Relaxed surfaces of Ba2Sr2Sn3O10 (Cmce)

Miller indices refer to the conventional cell with roughly a = 5.8 Å, b = 29.0 Å, c = 5.8 Å. A slab's termination, or an adsorbate's site, needn't be the most stable one. Unless it was free, the lattice is the bulk crystal's, which may come from another functional.

A (010) slab (4 Ba, 20 O, 6 Sn and 4 Sr atoms), relaxed in r2SCAN+rVV10:
34
Lattice="5.7896 0 0 0 5.8066 0 0 0 28.1432" pbc="T T F"
O 2.895 3.152 7.914
O 0 5.557 7.914
Sr 0 3.035 8.179
Sr 2.895 5.675 8.179
O 1.447 1.452 9.802
O 4.342 1.452 9.802
Sn 0 0.007 9.917
Sn 2.895 2.896 9.917
O 1.447 4.355 10.069
O 4.342 4.355 10.069
O 0 0.134 12.005
O 2.895 2.769 12.005
Ba 0 2.91 12.029
Ba 2.895 5.8 12.029
O 1.447 4.355 13.985
O 4.342 4.355 13.985
Sn 0 0 14.072
Sn 2.895 2.903 14.072
O 1.447 1.452 14.158
O 4.342 1.452 14.158
Ba 2.895 0.006 16.115
Ba 0 2.897 16.115
O 2.895 3.038 16.138
O 0 5.672 16.138
O 1.447 1.452 18.075
O 4.342 1.452 18.075
Sn 2.895 2.911 18.227
Sn 0 5.799 18.227
O 1.447 4.355 18.341
O 4.342 4.355 18.341
Sr 2.895 0.132 19.964
Sr 0 2.772 19.964
O 0 0.249 20.229
O 2.895 2.654 20.229

A (010) slab with CO added as an adsorbate (8 Ba, 1 C, 41 O, 12 Sn and 8 Sr atoms), relaxed in r2SCAN+rVV10 with the first 40 atoms held:
70
Lattice="5.7896 5.8066 0 -5.7896 5.8066 0 0 0 28.1432" pbc="T T F"
O -2.895 3.152 6.664
O 2.895 3.152 6.664
O 0 5.557 6.664
O 0 11.364 6.664
Sr 0 3.035 6.929
Sr -2.895 5.675 6.929
Sr 2.895 5.675 6.929
Sr 0 8.842 6.929
O -1.447 1.452 8.552
O 1.447 1.452 8.552
O -1.447 7.258 8.552
O 1.447 7.258 8.552
Sn 0 0.007 8.667
Sn 0 5.814 8.667
Sn -2.895 8.703 8.667
Sn 2.895 8.703 8.667
O -4.342 4.355 8.819
O -1.447 4.355 8.819
O 1.447 4.355 8.819
O 4.342 4.355 8.819
O 0 0.134 10.755
Ba 0 2.91 10.779
Ba -2.895 5.8 10.779
Ba 2.895 5.8 10.779
O 0 5.941 10.755
O -2.895 8.576 10.755
O 2.895 8.576 10.755
Ba 0 8.716 10.779
O -4.342 4.355 12.735
O -1.447 4.355 12.735
O 1.447 4.355 12.735
O 4.342 4.355 12.735
Sn 0 0 12.822
Sn -2.895 2.903 12.822
Sn 2.895 2.903 12.822
Sn 0 5.807 12.822
O -1.447 1.452 12.908
O 1.447 1.452 12.908
O -1.447 7.258 12.908
O 1.447 7.258 12.908
Ba 0.01 2.915 14.86
O -2.918 3.046 14.905
O 2.817 2.97 14.912
O 0.005 5.661 14.89
Ba -2.877 5.825 14.898
Ba 2.889 5.812 14.851
Ba 0.006 8.694 14.878
O 0.08 11.517 14.865
O -1.288 1.58 16.784
O 1.558 7.125 16.816
O -1.362 7.342 16.795
O 4.172 4.539 16.898
Sn 5.763 5.787 16.901
Sn -0.011 5.803 16.98
Sn -2.882 8.718 17.014
Sn 2.878 8.71 16.993
O -1.59 4.481 17.115
O -4.266 7.108 17.139
O 1.25 10.022 17.132
O 1.299 4.204 17.152
Sr -0.165 2.77 18.795
Sr 2.732 5.831 18.769
Sr -2.63 6.06 18.936
Sr 0.048 8.678 18.906
O 5.271 5.898 19.049
O -0.001 6.049 18.997
O 2.987 8.365 18.958
O -2.574 8.63 18.991
C -5.262 6.077 19.921
O -4.713 5.004 20.27

A (010) slab with CO added as an adsorbate (8 Ba, 1 C, 41 O, 12 Sn and 8 Sr atoms), relaxed in r2SCAN+rVV10 with the first 40 atoms held:
70
Lattice="5.7896 5.8066 0 -5.7896 5.8066 0 0 0 28.1432" pbc="T T F"
O -2.895 3.152 6.664
O 2.895 3.152 6.664
O 0 5.557 6.664
O 0 11.364 6.664
Sr 0 3.035 6.929
Sr -2.895 5.675 6.929
Sr 2.895 5.675 6.929
Sr 0 8.842 6.929
O -1.447 1.452 8.552
O 1.447 1.452 8.552
O -1.447 7.258 8.552
O 1.447 7.258 8.552
Sn 0 0.007 8.667
Sn 0 5.814 8.667
Sn -2.895 8.703 8.667
Sn 2.895 8.703 8.667
O -4.342 4.355 8.819
O -1.447 4.355 8.819
O 1.447 4.355 8.819
O 4.342 4.355 8.819
O 0 0.134 10.755
Ba 0 2.91 10.779
Ba -2.895 5.8 10.779
Ba 2.895 5.8 10.779
O 0 5.941 10.755
O -2.895 8.576 10.755
O 2.895 8.576 10.755
Ba 0 8.716 10.779
O -4.342 4.355 12.735
O -1.447 4.355 12.735
O 1.447 4.355 12.735
O 4.342 4.355 12.735
Sn 0 0 12.822
Sn -2.895 2.903 12.822
Sn 2.895 2.903 12.822
Sn 0 5.807 12.822
O -1.447 1.452 12.908
O 1.447 1.452 12.908
O -1.447 7.258 12.908
O 1.447 7.258 12.908
Ba -0.001 2.896 14.875
O -2.937 3.047 14.872
O 2.876 3.024 14.882
O 0.027 5.701 14.902
Ba -2.901 5.821 14.875
Ba 2.888 5.797 14.864
Ba -0.015 8.698 14.877
O 0.058 11.478 14.905
O -1.537 7.177 16.807
O 4.229 7.159 16.765
O 1.357 1.558 16.889
Sn -2.878 2.9 16.923
Sn 2.9 2.91 16.963
Sn -5.764 5.802 17
Sn 0.002 5.807 16.993
O 1.368 7.385 16.954
O -1.339 10.069 17.025
O -1.331 4.212 17.057
O 1.555 4.466 17.081
O -4.186 4.445 17.228
Sr 0.063 2.836 18.801
Sr 3.035 5.775 18.752
Sr -0.133 8.573 18.839
Sr -2.78 5.993 18.868
O -0.178 0.269 18.969
O -0.137 6.01 18.974
O 3.223 8.315 19.036
O -2.848 8.593 18.986
C 2.38 8.978 19.944
O -2.839 4.114 20.515

A (010) slab (8 Ba, 40 O, 12 Sn and 8 Sr atoms), relaxed in r2SCAN+rVV10 with the first 40 atoms held:
68
Lattice="5.7896 5.8066 0 -5.7896 5.8066 0 0 0 28.1432" pbc="T T F"
O -2.895 3.152 6.664
O 2.895 3.152 6.664
O 0 5.557 6.664
O 0 11.364 6.664
Sr 0 3.035 6.929
Sr -2.895 5.675 6.929
Sr 2.895 5.675 6.929
Sr 0 8.842 6.929
O -1.447 1.452 8.552
O 1.447 1.452 8.552
O -1.447 7.258 8.552
O 1.447 7.258 8.552
Sn 0 0.007 8.667
Sn 0 5.814 8.667
Sn -2.895 8.703 8.667
Sn 2.895 8.703 8.667
O -4.342 4.355 8.819
O -1.447 4.355 8.819
O 1.447 4.355 8.819
O 4.342 4.355 8.819
O 0 0.134 10.755
Ba 0 2.91 10.779
Ba -2.895 5.8 10.779
Ba 2.895 5.8 10.779
O 0 5.941 10.755
O -2.895 8.576 10.755
O 2.895 8.576 10.755
Ba 0 8.716 10.779
O -4.342 4.355 12.735
O -1.447 4.355 12.735
O 1.447 4.355 12.735
O 4.342 4.355 12.735
Sn 0 0 12.822
Sn -2.895 2.903 12.822
Sn 2.895 2.903 12.822
Sn 0 5.807 12.822
O -1.447 1.452 12.908
O 1.447 1.452 12.908
O -1.447 7.258 12.908
O 1.447 7.258 12.908
Ba -0.001 2.898 14.865
O -2.94 3.032 14.889
O 2.849 3.032 14.889
O 0.046 5.678 14.889
Ba -2.893 5.812 14.865
Ba 2.897 5.813 14.865
Ba -0.001 8.704 14.865
O 0.047 11.485 14.889
O -1.453 7.252 16.759
O 4.337 7.253 16.76
O 1.441 1.46 16.909
O 1.441 7.266 16.907
Sn -2.898 2.912 16.976
Sn 2.892 2.912 16.977
O -1.44 4.35 17.007
Sn 0.005 5.801 16.976
O -1.441 10.157 17.005
Sn 0.005 11.607 16.977
O -4.335 4.362 17.16
O 1.454 4.362 17.161
Sr -0.105 2.78 18.715
Sr -2.785 5.934 18.716
Sr 3.003 5.932 18.715
Sr -0.103 8.589 18.716
O -0.178 0.234 18.975
O -0.177 6.043 18.975
O -2.717 8.479 18.975
O 3.069 8.477 18.975
